Relaxed structures from a DFT study of an adlayer of acac on Ru/Si-terminated CsCl-type RuSi(110)

They can include metastable forms and reference structures, such as a clean host or a free molecule. Learned potentials proposed many of the starting structures, and made any amorphous part.

A slab (C20H28O8Ru56Si56), relaxed in rev-vdW-DF2 with the first 56 atoms held:
168
Lattice="14.3579 0 0 -4.786 11.8446 0 0 0 27.5" pbc="T T F"
Si 3.59 0 6
Si 10.768 0 6
Ru 1.196 0.846 6
Ru 8.375 0.846 6
Si 5.982 1.692 6
Si 13.161 1.692 6
Ru 3.59 2.538 6
Ru 10.768 2.538 6
Si 1.196 3.384 6
Si 8.375 3.384 6
Ru -1.196 4.23 6
Ru 5.982 4.23 6
Si 3.59 5.076 6
Si 10.768 5.076 6
Ru 1.196 5.922 6
Ru 8.375 5.922 6
Si -1.196 6.768 6
Si 5.982 6.768 6
Ru 3.59 7.614 6
Ru 10.768 7.614 6
Si 1.197 8.46 6
Si 8.375 8.46 6
Ru -1.196 9.306 6
Ru 5.982 9.306 6
Si -3.59 10.152 6
Si 3.59 10.152 6
Ru 1.197 10.999 6
Ru 8.375 10.999 6
Si 0 0 8.072
Si 7.179 0 8.072
Ru 4.786 0.846 8.072
Ru 11.965 0.846 8.072
Si 2.393 1.692 8.072
Si 9.572 1.692 8.072
Ru 0 2.538 8.072
Ru 7.179 2.538 8.072
Si 4.786 3.384 8.072
Si 11.965 3.384 8.072
Ru 2.393 4.23 8.072
Ru 9.572 4.23 8.072
Si 0 5.076 8.072
Si 7.179 5.076 8.072
Ru -2.393 5.922 8.072
Ru 4.786 5.922 8.072
Si 2.393 6.768 8.072
Si 9.572 6.768 8.072
Ru 0 7.614 8.072
Ru 7.179 7.614 8.072
Si -2.393 8.46 8.072
Si 4.786 8.46 8.072
Ru 2.393 9.306 8.072
Ru 9.572 9.306 8.072
Si 0 10.152 8.072
Si 7.179 10.152 8.072
Ru -2.393 10.999 8.072
Ru 4.786 10.999 8.072
Ru 1.217 0.846 10.049
Ru 5.991 4.267 10.04
Ru 1.225 11.022 10.046
Si 13.156 1.704 10.123
Ru 3.559 2.582 10.108
Ru 10.762 2.571 10.067
Ru -1.208 4.269 10.097
Ru 1.218 5.933 10.117
Ru 3.61 7.577 10.111
Ru 10.761 7.61 10.074
Ru -1.142 9.286 10.063
Ru 5.992 9.26 10.071
Si 3.596 10.132 10.142
Ru 8.422 10.975 10.066
Si -1.182 11.833 10.135
Ru 8.382 0.888 10.208
Si 5.952 1.722 10.207
Si 1.185 3.408 10.199
Si 8.363 3.389 10.217
Si 3.597 5.053 10.249
Si 10.776 5.084 10.218
Ru 8.365 5.974 10.186
Si 5.962 6.761 10.16
Si 1.195 8.472 10.168
Si 8.395 8.49 10.213
Si -3.558 10.13 10.168
Si 5.989 11.799 10.197
Si -1.194 6.792 10.268
Ru 4.761 0.793 12.097
Ru 11.999 0.86 12.051
Ru 0.004 2.47 12.071
Si 7.076 5.059 12.093
Ru 2.376 9.323 12.071
Ru 4.787 10.851 12.094
Ru -2.359 10.986 12.061
Si 2.381 1.655 12.172
Ru 7.052 2.663 12.2
Ru 9.576 4.185 12.171
Ru 4.799 5.908 12.209
Si 2.276 6.797 12.171
Ru 7.214 7.769 12.235
Si 4.839 8.445 12.213
Ru 9.57 9.314 12.209
Si -0.003 10.127 12.231
Si -4.745 11.833 12.16
Si 7.128 0.043 12.299
Si 9.69 1.707 12.299
Si 11.968 3.378 12.257
Ru 2.411 4.255 12.34
Ru -2.322 5.998 12.255
Ru -0.031 7.636 12.255
Si 9.691 6.757 12.387
Si -0.032 4.88 12.618
Si 7.056 10.232 12.607
Si 4.761 3.268 12.746
Si -2.534 8.506 12.669
O 3.449 11.791 13.691
O 8.438 6.722 13.818
C 8.854 1.232 14.021
C 7.745 2.222 14.28
O 9.236 4.096 14.314
O -0.491 4.862 14.268
C -1.43 5.961 14.297
O 4.54 6.148 14.347
C 7.982 7.931 14.269
O 7.463 10.67 14.309
O 4.364 3.227 14.443
O -2.258 8.807 14.418
C 9.072 8.941 14.372
C 2.999 3.476 14.457
C 2.533 4.843 14.497
C -0.536 7.173 14.452
C 8.705 10.276 14.609
C 8.166 3.525 14.719
C -1.003 8.461 14.726
H 2.455 1.423 14.89
H 6.919 1.808 14.879
H 0.431 6.945 14.916
H 9.973 8.598 14.895
H 10.529 0.232 14.971
H -0.126 0.408 14.99
H 1.54 4.94 14.95
C 3.502 5.83 14.965
H -0.333 10.474 15.062
C 9.789 1.012 15.196
C 2.224 2.442 15.233
H 1.141 2.62 15.166
H 11.35 4.838 15.272
H 6.262 7.072 15.253
H 10.33 1.944 15.421
C 11.948 5.744 15.435
C 7.016 7.845 15.424
C 9.522 11.236 15.405
H 11.258 6.594 15.528
C -0.247 9.474 15.521
H -3.786 10.919 15.454
H 6.513 8.811 15.562
H 0.813 9.208 15.626
H 6.312 4.017 15.704
C 7.389 4.21 15.81
H 7.597 5.284 15.813
H 9.208 0.712 16.087
H 2.54 2.518 16.29
C 3.26 6.44 16.317
H 2.282 6.949 16.32
H 7.58 7.616 16.348
H -1.848 5.637 16.384
H 9.104 11.269 16.428
H -0.706 9.536 16.524
H 4.049 7.16 16.565
H 7.713 3.784 16.776
H 3.208 5.654 17.087

A slab (C20H28O8Ru56Si56), relaxed in rev-vdW-DF2 with the first 56 atoms held:
168
Lattice="14.3579 0 0 -4.786 11.8446 0 0 0 27.5" pbc="T T F"
Si 3.59 0 6
Si 10.768 0 6
Ru 1.196 0.846 6
Ru 8.375 0.846 6
Si 5.982 1.692 6
Si 13.161 1.692 6
Ru 3.59 2.538 6
Ru 10.768 2.538 6
Si 1.196 3.384 6
Si 8.375 3.384 6
Ru -1.196 4.23 6
Ru 5.982 4.23 6
Si 3.59 5.076 6
Si 10.768 5.076 6
Ru 1.196 5.922 6
Ru 8.375 5.922 6
Si -1.196 6.768 6
Si 5.982 6.768 6
Ru 3.59 7.614 6
Ru 10.768 7.614 6
Si 1.197 8.46 6
Si 8.375 8.46 6
Ru -1.196 9.306 6
Ru 5.982 9.306 6
Si -3.59 10.152 6
Si 3.59 10.152 6
Ru 1.197 10.999 6
Ru 8.375 10.999 6
Si 0 0 8.072
Si 7.179 0 8.072
Ru 4.786 0.846 8.072
Ru 11.965 0.846 8.072
Si 2.393 1.692 8.072
Si 9.572 1.692 8.072
Ru 0 2.538 8.072
Ru 7.179 2.538 8.072
Si 4.786 3.384 8.072
Si 11.965 3.384 8.072
Ru 2.393 4.23 8.072
Ru 9.572 4.23 8.072
Si 0 5.076 8.072
Si 7.179 5.076 8.072
Ru -2.393 5.922 8.072
Ru 4.786 5.922 8.072
Si 2.393 6.768 8.072
Si 9.572 6.768 8.072
Ru 0 7.614 8.072
Ru 7.179 7.614 8.072
Si -2.393 8.46 8.072
Si 4.786 8.46 8.072
Ru 2.393 9.306 8.072
Ru 9.572 9.306 8.072
Si 0 10.152 8.072
Si 7.179 10.152 8.072
Ru -2.393 10.999 8.072
Ru 4.786 10.999 8.072
Ru 5.987 9.259 10.045
Ru 1.237 11.033 10.049
Ru 1.208 0.836 10.051
Si 13.149 1.692 10.13
Ru 3.549 2.571 10.105
Ru 10.768 2.583 10.07
Ru -1.204 4.274 10.115
Ru 5.977 4.277 10.054
Ru 1.217 5.929 10.113
Ru 8.378 5.914 10.102
Ru 3.612 7.573 10.107
Ru 10.771 7.635 10.054
Ru -1.13 9.297 10.064
Si 3.588 10.117 10.133
Ru 8.41 10.969 10.057
Si -1.187 11.83 10.138
Ru 8.383 0.908 10.21
Si 5.944 1.737 10.213
Si 1.178 3.399 10.199
Si 8.344 3.398 10.22
Si 10.755 5.099 10.227
Si 5.982 6.759 10.181
Si 1.191 8.464 10.167
Si 8.402 8.46 10.231
Si -3.573 10.127 10.182
Si 5.981 11.794 10.189
Si 3.591 5.045 10.251
Si -1.216 6.79 10.265
Ru 11.981 0.842 12.05
Ru 4.75 0.79 12.098
Ru 0.001 2.451 12.076
Ru 2.364 9.305 12.063
Ru 4.766 10.833 12.07
Ru -2.362 10.971 12.068
Si 2.377 1.645 12.177
Ru 7.038 2.686 12.204
Si 11.959 3.359 12.234
Ru 9.556 4.17 12.184
Si 7.132 5.143 12.165
Ru 4.768 5.906 12.213
Ru -2.372 5.996 12.246
Si 2.284 6.789 12.164
Ru -0.039 7.602 12.245
Ru 7.276 7.674 12.218
Si 4.885 8.43 12.209
Ru 9.533 9.341 12.224
Si -0.01 10.111 12.229
Si -4.758 11.812 12.175
Si 7.103 0.062 12.267
Si 9.673 1.672 12.303
Ru 2.4 4.239 12.332
Si -0.028 4.908 12.552
Si 7.019 10.173 12.577
Si 9.633 6.65 12.739
Si -2.602 8.466 12.668
Si 4.76 3.28 12.755
O 3.4 11.76 13.662
C 8.816 1.188 14.017
O -0.517 4.837 14.196
C 7.722 2.198 14.274
O 9.306 3.974 14.314
C -1.448 5.936 14.283
O 4.5 6.169 14.344
O 9.036 6.695 14.334
C 8.127 7.805 14.287
O 7.291 10.607 14.296
O 4.353 3.232 14.45
C -0.552 7.145 14.427
O -2.268 8.791 14.401
C 9.028 9.009 14.42
C 2.987 3.47 14.461
C 2.51 4.833 14.489
C 8.216 3.464 14.74
C -1.016 8.436 14.702
C 8.535 10.294 14.659
H 2.454 1.414 14.896
H 6.889 1.804 14.877
H 1.512 4.923 14.934
H 0.413 6.916 14.896
H 9.97 8.79 14.934
H 10.443 0.133 14.988
H 13.939 0.477 14.989
C 3.471 5.829 14.964
H -0.345 10.446 15.065
C 9.726 0.936 15.205
C 2.215 2.432 15.235
H 1.131 2.603 15.164
H 11.382 4.788 15.303
H 6.485 6.794 15.28
H 10.294 1.847 15.444
C 7.101 7.69 15.398
H 6.435 8.564 15.403
C 11.975 5.7 15.452
C -0.255 9.439 15.507
C 9.255 11.327 15.457
H 11.274 6.535 15.578
H 0.806 9.172 15.6
H -4.043 11.07 15.581
H 6.433 4.126 15.741
C 7.525 4.157 15.88
H 7.887 5.184 15.977
H 9.121 0.65 16.084
H 2.525 2.511 16.294
C 3.23 6.424 16.322
H 2.264 6.955 16.321
H -1.781 5.587 16.376
H 7.63 7.641 16.371
H -0.708 9.484 16.513
H 8.776 11.387 16.45
H 4.034 7.122 16.584
H 7.751 3.601 16.806
H 3.151 5.63 17.081

A slab (C20H28O8Ru56Si56), relaxed in rev-vdW-DF2 with the first 56 atoms held:
168
Lattice="14.3579 0 0 -4.786 11.8446 0 0 0 27.5" pbc="T T F"
Si 3.59 0 6
Si 10.768 0 6
Ru 1.196 0.846 6
Ru 8.375 0.846 6
Si 5.982 1.692 6
Si 13.161 1.692 6
Ru 3.59 2.538 6
Ru 10.768 2.538 6
Si 1.196 3.384 6
Si 8.375 3.384 6
Ru -1.196 4.23 6
Ru 5.982 4.23 6
Si 3.59 5.076 6
Si 10.768 5.076 6
Ru 1.196 5.922 6
Ru 8.375 5.922 6
Si -1.196 6.768 6
Si 5.982 6.768 6
Ru 3.59 7.614 6
Ru 10.768 7.614 6
Si 1.197 8.46 6
Si 8.375 8.46 6
Ru -1.196 9.306 6
Ru 5.982 9.306 6
Si -3.59 10.152 6
Si 3.59 10.152 6
Ru 1.197 10.999 6
Ru 8.375 10.999 6
Si 0 0 8.072
Si 7.179 0 8.072
Ru 4.786 0.846 8.072
Ru 11.965 0.846 8.072
Si 2.393 1.692 8.072
Si 9.572 1.692 8.072
Ru 0 2.538 8.072
Ru 7.179 2.538 8.072
Si 4.786 3.384 8.072
Si 11.965 3.384 8.072
Ru 2.393 4.23 8.072
Ru 9.572 4.23 8.072
Si 0 5.076 8.072
Si 7.179 5.076 8.072
Ru -2.393 5.922 8.072
Ru 4.786 5.922 8.072
Si 2.393 6.768 8.072
Si 9.572 6.768 8.072
Ru 0 7.614 8.072
Ru 7.179 7.614 8.072
Si -2.393 8.46 8.072
Si 4.786 8.46 8.072
Ru 2.393 9.306 8.072
Ru 9.572 9.306 8.072
Si 0 10.152 8.072
Si 7.179 10.152 8.072
Ru -2.393 10.999 8.072
Ru 4.786 10.999 8.072
Ru 6.003 4.274 10.039
Ru 1.202 11.005 10.047
Ru 1.224 0.859 10.066
Si 13.165 1.697 10.126
Ru 3.567 2.587 10.105
Ru 10.752 2.554 10.064
Ru -1.236 4.278 10.115
Ru 1.225 5.913 10.112
Ru 3.61 7.578 10.106
Ru 10.794 7.606 10.135
Ru -1.165 9.269 10.093
Ru 5.991 9.265 10.072
Si 3.587 10.131 10.141
Ru 8.427 10.985 10.061
Si -1.183 11.835 10.143
Ru 8.372 0.867 10.2
Si 5.95 1.714 10.201
Si 1.196 3.414 10.205
Si 8.363 3.376 10.203
Si 3.61 5.052 10.246
Si 10.766 5.072 10.224
Ru 8.376 5.999 10.19
Si 5.966 6.766 10.151
Si 1.18 8.459 10.173
Si 8.384 8.511 10.228
Si -3.571 10.17 10.172
Si 5.988 11.798 10.198
Si -1.194 6.736 10.253
Ru 4.756 0.807 12.099
Ru 12.008 0.852 12.052
Ru -0.013 2.535 12.077
Si 7.082 5.043 12.09
Si 2.329 6.8 12.135
Ru 2.362 9.315 12.072
Ru 4.783 10.85 12.097
Ru -2.347 11.007 12.089
Si 0.042 0.028 12.188
Si 2.375 1.685 12.178
Ru 7.054 2.649 12.186
Si 11.964 3.362 12.211
Ru 9.56 4.164 12.164
Ru 4.824 5.925 12.202
Ru -0.02 7.569 12.205
Ru 7.208 7.796 12.249
Si -2.441 8.515 12.165
Si 4.831 8.451 12.222
Ru 9.576 9.332 12.209
Si 7.118 0.038 12.291
Si 9.686 1.701 12.313
Ru 2.439 4.259 12.346
Si 9.623 6.754 12.346
Si 0.018 10.163 12.29
Ru -2.404 5.953 12.366
Si 0.046 5.013 12.642
Si 4.783 3.28 12.743
Si 7.058 10.247 12.651
O 3.432 11.778 13.683
O 8.461 6.716 13.825
C 8.831 1.218 14.028
C 7.712 2.201 14.274
O 9.161 4.107 14.303
O -0.334 5.005 14.35
C 8.011 7.93 14.276
O 4.42 3.257 14.446
C -1.704 5.177 14.435
O 4.557 6.171 14.355
O -0.253 7.857 14.365
C 9.101 8.942 14.378
O 7.474 10.654 14.363
C 3.059 3.496 14.486
C 2.565 4.846 14.538
C -2.246 6.526 14.515
C 8.724 10.269 14.64
C 8.107 3.51 14.715
H 2.542 1.432 14.889
H 6.884 1.778 14.863
H 12.299 3.105 14.927
C 3.456 5.934 14.906
H 10.019 8.594 14.867
H 10.507 0.232 14.996
H -0.112 0.407 14.996
H 1.575 4.928 14.99
H 11.143 6.554 15.028
C -1.302 7.545 14.972
C 9.734 0.979 15.225
H 1.217 2.609 15.198
C 2.302 2.442 15.252
C 12.037 4.109 15.297
H 6.281 7.078 15.255
H 10.949 4.21 15.362
C 7.051 7.835 15.436
C 9.54 11.239 15.425
H 10.233 1.915 15.51
H -3.761 10.941 15.469
H 2.161 7.447 15.611
H 6.563 8.805 15.598
H 6.258 3.969 15.724
C 7.334 4.173 15.822
H 7.527 5.249 15.834
C 3.002 6.847 16.009
H 9.131 0.623 16.079
H 2.63 2.503 16.307
H 12.482 4.212 16.305
H 3.811 7.525 16.307
C -1.558 8.181 16.311
H -2.561 8.64 16.322
H 7.616 7.577 16.352
H 9.128 11.284 16.45
H -0.801 8.946 16.52
H 7.671 3.74 16.78
H 2.618 6.286 16.874
H -1.552 7.415 17.104

A slab (C25H35O10Ru56Si56), relaxed in rev-vdW-DF2 with the first 56 atoms held:
182
Lattice="14.3579 0 0 -4.786 11.8446 0 0 0 27.5" pbc="T T F"
Si 3.59 0 6
Si 10.768 0 6
Ru 1.196 0.846 6
Ru 8.375 0.846 6
Si 5.982 1.692 6
Si 13.161 1.692 6
Ru 3.59 2.538 6
Ru 10.768 2.538 6
Si 1.196 3.384 6
Si 8.375 3.384 6
Ru -1.196 4.23 6
Ru 5.982 4.23 6
Si 3.59 5.076 6
Si 10.768 5.076 6
Ru 1.196 5.922 6
Ru 8.375 5.922 6
Si -1.196 6.768 6
Si 5.982 6.768 6
Ru 3.59 7.614 6
Ru 10.768 7.614 6
Si 1.197 8.46 6
Si 8.375 8.46 6
Ru -1.196 9.306 6
Ru 5.982 9.306 6
Si -3.59 10.152 6
Si 3.59 10.152 6
Ru 1.197 10.999 6
Ru 8.375 10.999 6
Si 0 0 8.072
Si 7.179 0 8.072
Ru 4.786 0.846 8.072
Ru 11.965 0.846 8.072
Si 2.393 1.692 8.072
Si 9.572 1.692 8.072
Ru 0 2.538 8.072
Ru 7.179 2.538 8.072
Si 4.786 3.384 8.072
Si 11.965 3.384 8.072
Ru 2.393 4.23 8.072
Ru 9.572 4.23 8.072
Si 0 5.076 8.072
Si 7.179 5.076 8.072
Ru -2.393 5.922 8.072
Ru 4.786 5.922 8.072
Si 2.393 6.768 8.072
Si 9.572 6.768 8.072
Ru 0 7.614 8.072
Ru 7.179 7.614 8.072
Si -2.393 8.46 8.072
Si 4.786 8.46 8.072
Ru 2.393 9.306 8.072
Ru 9.572 9.306 8.072
Si 0 10.152 8.072
Si 7.179 10.152 8.072
Ru -2.393 10.999 8.072
Ru 4.786 10.999 8.072
Ru 5.994 4.29 10.045
Ru 6.003 9.285 10.045
Ru 1.237 10.99 10.032
Ru 1.244 0.855 10.059
Si 13.171 1.694 10.122
Ru 3.579 2.593 10.116
Ru 10.756 2.55 10.057
Ru -1.239 4.272 10.121
Ru 1.2 5.891 10.126
Ru 3.551 7.589 10.083
Ru 10.782 7.595 10.134
Ru -1.193 9.258 10.055
Ru 8.445 10.991 10.058
Ru 8.358 0.893 10.207
Si 5.958 1.718 10.196
Si 1.196 3.407 10.185
Si 8.357 3.385 10.208
Si 3.612 5.069 10.244
Si 10.76 5.075 10.218
Ru 8.357 6.01 10.198
Si -1.199 6.745 10.243
Si 5.937 6.81 10.187
Si 1.165 8.477 10.2
Si 8.369 8.512 10.237
Si 3.595 10.106 10.161
Si -3.557 10.162 10.155
Si -1.154 11.814 10.155
Si 5.995 11.801 10.175
Ru 12.013 0.844 12.043
Ru 4.801 0.774 12.097
Si 2.378 1.659 12.139
Ru 0.006 2.519 12.065
Si 7.064 5.072 12.092
Si 2.359 6.774 12.107
Ru 4.8 10.869 12.071
Ru -2.329 10.986 12.09
Si 0.06 0.016 12.172
Ru 7.046 2.678 12.193
Si 11.958 3.351 12.193
Ru 9.569 4.167 12.153
Ru 4.788 6.002 12.227
Ru -0.028 7.6 12.203
Si -2.423 8.52 12.165
Ru 2.361 9.321 12.163
Ru 9.591 9.335 12.198
Si 7.166 0.027 12.292
Si 9.695 1.694 12.279
Ru 2.445 4.248 12.342
Ru -2.398 5.941 12.346
Si 9.624 6.755 12.342
Ru 7.193 7.802 12.275
Si 0.061 5.015 12.575
Si 4.773 3.259 12.69
Si 4.828 8.531 12.728
Si 0.016 10.187 12.676
Si 7.022 10.215 12.655
O 3.477 11.817 13.718
O 8.551 6.709 13.847
C 8.865 1.263 14.012
H 2.022 8.605 13.951
C 7.738 2.223 14.271
O 9.178 4.123 14.301
O -0.32 4.951 14.286
C 8.081 7.919 14.291
O 4.354 3.092 14.378
C 2.992 3.388 14.398
C -1.686 5.112 14.387
O 4.691 5.941 14.395
O -0.213 7.688 14.395
C 9.146 8.96 14.358
O 7.474 10.64 14.352
C 2.594 4.782 14.487
C -2.249 6.454 14.509
O 0.19 10.395 14.499
O 4.566 8.679 14.551
C 8.739 10.28 14.609
C 8.099 3.541 14.68
C 2.329 9.416 14.676
H 6.906 1.79 14.847
H 10.076 8.645 14.848
H 2.396 1.355 14.856
H 12.355 3.037 14.888
H 10.536 0.278 14.996
H -0.147 0.436 14.967
H 1.627 4.926 14.977
C 3.652 5.637 15.015
H 11.137 6.464 15.014
C -1.314 7.469 14.955
H 1.121 2.591 15.136
C 9.813 1.087 15.184
C 2.199 2.382 15.194
C 3.619 9.238 15.228
C 1.295 10.238 15.166
C 12.077 4.036 15.257
H 10.987 4.124 15.327
H 10.372 2.015 15.354
H 6.387 7.126 15.393
H -3.76 10.999 15.429
C 9.534 11.27 15.392
H 7.204 5.305 15.513
C 7.235 7.804 15.536
C 7.274 4.236 15.727
H 6.272 3.795 15.805
H 6.851 8.794 15.805
H -1.859 9.3 15.884
H 9.242 0.868 16.107
H 2.528 2.458 16.249
C -1.624 8.266 16.195
H 12.525 4.153 16.262
H 7.875 7.434 16.36
C 1.357 11.085 16.405
H 9.128 11.3 16.421
H 0.518 11.79 16.383
C 3.511 6.065 16.451
H 2.298 11.649 16.452
H 2.601 6.68 16.559
C 4.031 9.629 16.617
H 4.35 10.684 16.623
H 7.797 4.118 16.694
H 4.389 6.632 16.778
H -2.465 7.856 16.768
H -0.725 8.322 16.827
H 4.899 9.025 16.908
H 3.374 5.18 17.093
H 1.283 10.474 17.319
H 3.228 9.505 17.352

A slab (C25H35O10Ru56Si56), relaxed in rev-vdW-DF2 with the first 56 atoms held:
182
Lattice="14.3579 0 0 -4.786 11.8446 0 0 0 27.5" pbc="T T F"
Si 3.59 0 6
Si 10.768 0 6
Ru 1.196 0.846 6
Ru 8.375 0.846 6
Si 5.982 1.692 6
Si 13.161 1.692 6
Ru 3.59 2.538 6
Ru 10.768 2.538 6
Si 1.196 3.384 6
Si 8.375 3.384 6
Ru -1.196 4.23 6
Ru 5.982 4.23 6
Si 3.59 5.076 6
Si 10.768 5.076 6
Ru 1.196 5.922 6
Ru 8.375 5.922 6
Si -1.196 6.768 6
Si 5.982 6.768 6
Ru 3.59 7.614 6
Ru 10.768 7.614 6
Si 1.197 8.46 6
Si 8.375 8.46 6
Ru -1.196 9.306 6
Ru 5.982 9.306 6
Si -3.59 10.152 6
Si 3.59 10.152 6
Ru 1.197 10.999 6
Ru 8.375 10.999 6
Si 0 0 8.072
Si 7.179 0 8.072
Ru 4.786 0.846 8.072
Ru 11.965 0.846 8.072
Si 2.393 1.692 8.072
Si 9.572 1.692 8.072
Ru 0 2.538 8.072
Ru 7.179 2.538 8.072
Si 4.786 3.384 8.072
Si 11.965 3.384 8.072
Ru 2.393 4.23 8.072
Ru 9.572 4.23 8.072
Si 0 5.076 8.072
Si 7.179 5.076 8.072
Ru -2.393 5.922 8.072
Ru 4.786 5.922 8.072
Si 2.393 6.768 8.072
Si 9.572 6.768 8.072
Ru 0 7.614 8.072
Ru 7.179 7.614 8.072
Si -2.393 8.46 8.072
Si 4.786 8.46 8.072
Ru 2.393 9.306 8.072
Ru 9.572 9.306 8.072
Si 0 10.152 8.072
Si 7.179 10.152 8.072
Ru -2.393 10.999 8.072
Ru 4.786 10.999 8.072
Ru 5.994 4.291 10.045
Ru 6.003 9.285 10.045
Ru 1.237 10.99 10.031
Ru 1.244 0.855 10.059
Si 13.17 1.693 10.123
Ru 3.578 2.593 10.115
Ru 10.757 2.55 10.057
Ru -1.238 4.272 10.121
Ru 1.2 5.891 10.127
Ru 3.55 7.589 10.083
Ru 10.782 7.595 10.134
Ru -1.193 9.258 10.055
Ru 8.445 10.991 10.058
Ru 8.358 0.893 10.206
Si 5.957 1.717 10.195
Si 1.196 3.407 10.186
Si 8.358 3.386 10.207
Si 3.612 5.068 10.245
Si 10.76 5.075 10.218
Ru 8.357 6.011 10.198
Si -1.199 6.745 10.243
Si 5.937 6.81 10.187
Si 1.165 8.477 10.2
Si 8.369 8.512 10.237
Si 3.595 10.106 10.162
Si -3.557 10.162 10.156
Si -1.155 11.814 10.155
Si 5.995 11.801 10.176
Ru 12.013 0.843 12.044
Ru 4.8 0.774 12.096
Si 2.379 1.659 12.14
Ru 0.005 2.518 12.066
Si 7.066 5.071 12.094
Si 2.36 6.775 12.107
Ru 4.799 10.87 12.072
Ru -2.329 10.986 12.09
Si 0.059 0.015 12.174
Ru 7.047 2.678 12.189
Si 11.958 3.349 12.194
Ru 9.571 4.166 12.152
Ru 4.789 6.001 12.227
Ru -0.028 7.6 12.202
Si -2.423 8.52 12.166
Ru 2.361 9.322 12.164
Ru 9.59 9.335 12.197
Si 7.166 0.028 12.293
Si 9.695 1.695 12.28
Ru 2.446 4.247 12.343
Ru -2.398 5.941 12.345
Si 9.625 6.754 12.34
Ru 7.193 7.801 12.274
Si 0.062 5.014 12.573
Si 4.776 3.26 12.69
Si 4.828 8.531 12.728
Si 0.015 10.187 12.674
Si 7.02 10.214 12.657
O 3.472 11.823 13.721
O 8.553 6.706 13.842
C 8.862 1.269 14.012
H 2.022 8.604 13.951
C 7.735 2.236 14.264
O 9.179 4.133 14.305
O -0.318 4.951 14.284
C 8.08 7.913 14.289
O 4.359 3.096 14.379
C 2.997 3.39 14.399
C -1.684 5.111 14.386
O 4.693 5.939 14.397
O -0.211 7.687 14.394
C 9.142 8.958 14.36
O 7.468 10.636 14.357
C 2.595 4.783 14.489
C -2.248 6.454 14.508
O 0.188 10.395 14.497
O 4.566 8.681 14.552
C 8.731 10.276 14.616
C 8.116 3.543 14.702
C 2.329 9.418 14.674
H 6.906 1.805 14.846
H 10.073 8.644 14.849
H 2.405 1.355 14.857
H 12.354 3.036 14.889
H 10.526 0.279 15.002
H -0.154 0.432 14.974
H 1.627 4.925 14.977
C 3.65 5.643 15.013
H 11.139 6.464 15.013
C -1.312 7.468 14.954
H 1.127 2.589 15.136
C 9.808 1.093 15.187
C 2.205 2.383 15.195
C 3.619 9.243 15.225
C 1.293 10.237 15.164
C 12.08 4.037 15.259
H 10.992 4.129 15.335
H 10.373 2.017 15.353
H 6.408 7.082 15.391
H -3.767 10.994 15.436
C 9.526 11.265 15.4
C 7.232 7.789 15.531
H 7.415 5.286 15.746
H 6.268 3.894 15.756
C 7.323 4.2 15.799
H 6.818 8.77 15.787
H -1.867 9.296 15.883
H 9.235 0.881 16.11
C -1.622 8.265 16.195
H 2.534 2.459 16.25
H 12.534 4.152 16.262
C 3.5 6.085 16.445
H 7.881 7.451 16.363
C 1.353 11.082 16.404
H 9.12 11.295 16.428
H 2.277 11.676 16.428
H 0.493 11.762 16.401
H 2.59 6.701 16.54
C 4.03 9.643 16.612
H 4.309 10.709 16.62
H 7.742 3.861 16.764
H 4.377 6.656 16.771
H -2.457 7.85 16.773
H -0.721 8.329 16.823
H 4.921 9.07 16.895
H 3.36 5.207 17.096
H 1.321 10.47 17.319
H 3.238 9.488 17.353
